Relaxed structures: P6/mmm VB2(10-11) on R-3m Bi2Te2Se(0001)

8 cells of VB2(10-11) on 6 of Bi2Te2Se(0001), with [2-1-1-3] along [1-210]; the film is strained by +1.6% and +0.1% in the plane and −0.1% along its normal. The learned potential PET-MAD placed the film on the substrate, for up to three pairs of terminations. DFT then relaxed up to 6 Å on each side of the interface, with the rest of the substrate held and the rest of the film rigid, and the same atoms of each slab alone.

The strained slab of P6/mmm VB2(10-11) alone (96 B and 48 V atoms), relaxed in r2SCAN+rVV10:
144
Lattice="4.3063 0 0 0 22.3762 0 0 0 24" pbc="T T F"
B 4.256 1.028 6.822
B 3.18 3.825 6.822
B 2.103 6.622 6.822
B 1.027 9.419 6.822
B 4.256 12.216 6.822
B 3.18 15.013 6.822
B 2.103 17.81 6.822
B 1.027 20.607 6.822
V 2.041 0.198 7.227
B 3.124 2.201 7.203
V 0.964 2.995 7.227
B 2.048 4.998 7.203
V 4.194 5.792 7.227
B 0.971 7.795 7.203
V 3.117 8.589 7.227
B 4.201 10.592 7.203
V 2.041 11.386 7.227
B 3.124 13.389 7.203
V 0.964 14.183 7.227
B 2.048 16.186 7.203
V 4.194 16.98 7.227
B 0.971 18.983 7.203
V 3.117 19.777 7.227
B 4.201 21.78 7.203
B 2.127 1.832 8.713
B 1.05 4.629 8.713
B 4.28 7.426 8.713
B 3.203 10.223 8.713
B 2.127 13.02 8.713
B 1.05 15.817 8.713
B 4.28 18.614 8.713
B 3.203 21.411 8.713
V 4.273 1.03 9.085
V 3.196 3.827 9.085
V 2.12 6.624 9.085
V 1.043 9.421 9.085
V 4.273 12.218 9.085
V 3.196 15.015 9.085
V 2.12 17.812 9.085
V 1.043 20.609 9.085
B 2.124 0.23 9.39
B 1.047 3.027 9.39
B 4.277 5.824 9.39
B 3.2 8.621 9.39
B 2.124 11.418 9.39
B 1.047 14.215 9.39
B 4.277 17.012 9.39
B 3.2 19.809 9.39
B 4.287 2.632 10.694
B 3.211 5.429 10.694
B 2.134 8.226 10.694
B 1.058 11.023 10.694
B 4.287 13.82 10.694
B 3.211 16.617 10.694
B 2.134 19.414 10.694
B 1.058 22.211 10.694
V 2.137 1.834 11.029
V 1.061 4.631 11.029
V 4.29 7.428 11.029
V 3.214 10.225 11.029
V 2.137 13.022 11.029
V 1.061 15.819 11.029
V 4.29 18.616 11.029
V 3.214 21.413 11.029
B 4.296 1.033 11.343
B 3.22 3.83 11.343
B 2.143 6.627 11.343
B 1.067 9.424 11.343
B 4.296 12.221 11.343
B 3.22 15.018 11.343
B 2.143 17.815 11.343
B 1.067 20.612 11.343
B 3.227 0.638 12.648
B 2.151 3.435 12.648
B 1.074 6.232 12.648
B 4.304 9.029 12.648
B 3.227 11.826 12.648
B 2.151 14.623 12.648
B 1.074 17.42 12.648
B 4.304 20.217 12.648
V 0.001 2.637 12.975
V 3.231 5.434 12.975
V 2.154 8.231 12.975
V 1.078 11.028 12.975
V 0.001 13.825 12.975
V 3.231 16.622 12.975
V 2.154 19.419 12.975
V 1.078 22.216 12.975
B 2.166 1.84 13.295
B 1.089 4.637 13.295
B 0.013 7.434 13.295
B 3.242 10.231 13.295
B 2.166 13.028 13.295
B 1.089 15.825 13.295
B 0.013 18.622 13.295
B 3.242 21.419 13.295
B 1.105 1.448 14.604
B 0.029 4.245 14.604
B 3.258 7.042 14.604
B 2.182 9.839 14.604
B 1.105 12.636 14.604
B 0.029 15.433 14.604
B 3.258 18.23 14.604
B 2.182 21.027 14.604
V 3.261 0.648 14.894
V 2.185 3.445 14.894
V 1.108 6.242 14.894
V 0.032 9.04 14.894
V 3.261 11.837 14.894
V 2.185 14.634 14.894
V 1.108 17.431 14.894
V 0.032 20.228 14.894
B 0.032 2.645 15.265
B 3.262 5.442 15.265
B 2.185 8.239 15.265
B 1.108 11.036 15.265
B 0.032 13.834 15.265
B 3.262 16.631 15.265
B 2.185 19.427 15.265
B 1.108 22.225 15.265
V 1.194 1.482 16.763
B 3.33 2.272 16.754
V 0.118 4.279 16.763
B 2.254 5.069 16.754
V 3.347 7.076 16.763
B 1.177 7.866 16.754
V 2.271 9.873 16.763
B 0.101 10.663 16.754
V 1.194 12.67 16.763
B 3.33 13.46 16.754
V 0.117 15.467 16.763
B 2.254 16.257 16.754
V 3.347 18.264 16.763
B 1.177 19.054 16.754
V 2.271 21.061 16.763
B 0.101 21.851 16.754
B 3.266 0.646 17.175
B 2.19 3.443 17.175
B 1.113 6.241 17.175
B 0.036 9.038 17.175
B 3.266 11.835 17.175
B 2.19 14.632 17.175
B 1.113 17.429 17.175
B 0.036 20.226 17.175
